Relaxed structures: Mo0.75W0.25Se2 on HfS2

In the stack, the two sheets are strained by up to about 3% to share a cell.

The stack (Hf13Mo12S26Se32W4), relaxed in r2SCAN+rVV10:
87
Lattice="13.1576 0 0 -6.5788 11.3948 0 0 0 23.6335" pbc="T T F"
S 7.593 0.292 7.009
S 4.048 1.17 7.008
S 0.506 2.045 7.007
S 10.121 2.921 7.007
S 6.579 3.798 7.008
S 3.035 4.674 7.009
S -0.505 5.551 7.008
S 9.109 6.429 7.009
S 5.567 7.304 7.007
S 2.024 8.181 7.008
S -1.519 9.057 7.008
S -5.061 9.935 7.008
S 4.555 10.81 7.008
Hf 0 0 8.438
Hf 9.615 0.877 8.438
Hf 6.072 1.753 8.438
Hf 2.53 2.63 8.438
Hf -1.012 3.506 8.438
Hf 8.603 4.382 8.438
Hf 5.061 5.259 8.438
Hf 1.519 6.136 8.437
Hf -2.024 7.011 8.437
Hf 7.591 7.889 8.438
Hf 4.049 8.766 8.437
Hf 0.506 9.642 8.437
Hf -3.037 10.518 8.437
S 2.025 0.587 9.87
S 11.64 1.46 9.871
S 8.101 2.339 9.868
S 4.556 3.213 9.87
S 1.009 4.089 9.869
S -2.533 4.966 9.867
S 7.083 5.844 9.871
S 3.543 6.717 9.866
S -0.002 7.596 9.86
S -3.544 8.477 9.866
S 6.073 9.349 9.87
S 2.533 10.223 9.864
S -1.011 11.106 9.862
Se 0.31 2.07 13.301
Se 3.599 2.068 13.302
Se 6.885 2.069 13.304
Se 10.177 2.071 13.302
Se -1.332 4.917 13.305
Se 1.957 4.92 13.302
Se 5.244 4.918 13.301
Se 8.534 4.917 13.299
Se -2.978 7.764 13.307
Se 0.313 7.768 13.312
Se 3.599 7.77 13.306
Se 6.89 7.766 13.301
Se -4.624 10.612 13.303
Se -1.337 10.613 13.308
Se 1.952 10.617 13.31
Se 5.242 10.617 13.3
Mo 0.305 0.167 14.97
Mo 3.603 0.167 14.972
Mo 6.883 0.168 14.973
Mo 10.182 0.168 14.971
W -1.334 3.018 14.97
Mo 1.955 3.024 14.97
W 5.243 3.019 14.971
Mo 8.533 3.024 14.971
Mo -2.984 5.864 14.972
Mo 0.316 5.865 14.973
Mo 3.596 5.866 14.971
Mo 6.894 5.865 14.97
W -4.624 8.715 14.971
Mo -1.335 8.721 14.974
W 1.955 8.717 14.974
Mo 5.245 8.722 14.971
Se 0.31 2.069 16.638
Se 3.599 2.069 16.638
Se 6.888 2.07 16.639
Se 10.178 2.069 16.638
Se -1.334 4.916 16.638
Se 1.955 4.918 16.64
Se 5.244 4.917 16.638
Se 8.534 4.918 16.64
Se -2.98 7.767 16.639
Se 0.31 7.767 16.639
Se 3.599 7.767 16.639
Se 6.889 7.767 16.638
Se -4.624 10.614 16.638
Se -1.335 10.615 16.641
Se 1.955 10.614 16.639
Se 5.244 10.616 16.64
